Relaxed crystal structures

CaPbO3 (Cmcm), relaxed in r2SCAN:
{"group": "Cmcm", "cell": {"a": 3.243, "b": 10.591, "c": 7.759}, "sites": [["Ca", "4c", 0, 0.256, 0.25], ["Pb", "4a", 0, 0, 0], ["O", "4c", 0, 0.9113, 0.25], ["O", "8f", 0, 0.3644, 0.559]]}

BeCO3 (Cmc21), relaxed in r2SCAN:
{"group": "Cmc2_1", "cell": {"a": 4.814, "b": 8.039, "c": 5.28}, "sites": [["Be", "4a", 0, 0.0843, 0.925], ["C", "4a", 0, 0.2449, 0.3237], ["O", "4a", 0, 0.0837, 0.2463], ["O", "8b", 0.2705, 0.1866, 0.8499]]}

CaPbO3 (C2/m), relaxed in r2SCAN:
{"group": "C2/m", "cell": {"a": 16.767, "b": 3.439, "c": 5.767, "beta": 109.37}, "sites": [["Ca", "2a", 0, 0, 0], ["Ca", "2d", 0, 0.5, 0.5], ["Pb", "4i", 0.6679, 0, 0.0315], ["O", "4i", 0.2477, 0, 0.1921], ["O", "4i", 0.086, 0, 0.7699], ["O", "4i", 0.5806, 0, 0.22]]}

CaCO3 (P21/m), relaxed in r2SCAN:
{"group": "P2_1/m", "cell": {"a": 4.062, "b": 4.923, "c": 6.19, "beta": 110.45}, "sites": [["Ca", "2e", 0.3341, 0.25, 0.7252], ["C", "2e", 0.2553, 0.25, 0.2496], ["O", "2e", 0.445, 0.25, 0.122], ["O", "4f", 0.1747, 0.0238, 0.3218]]}

SrPbO3 (Cmcm), relaxed in r2SCAN:
{"group": "Cmcm", "cell": {"a": 3.321, "b": 10.969, "c": 7.941}, "sites": [["Sr", "4c", 0, 0.2552, 0.25], ["Pb", "4a", 0, 0, 0], ["O", "4c", 0, 0.9232, 0.25], ["O", "8f", 0, 0.3691, 0.5523]]}
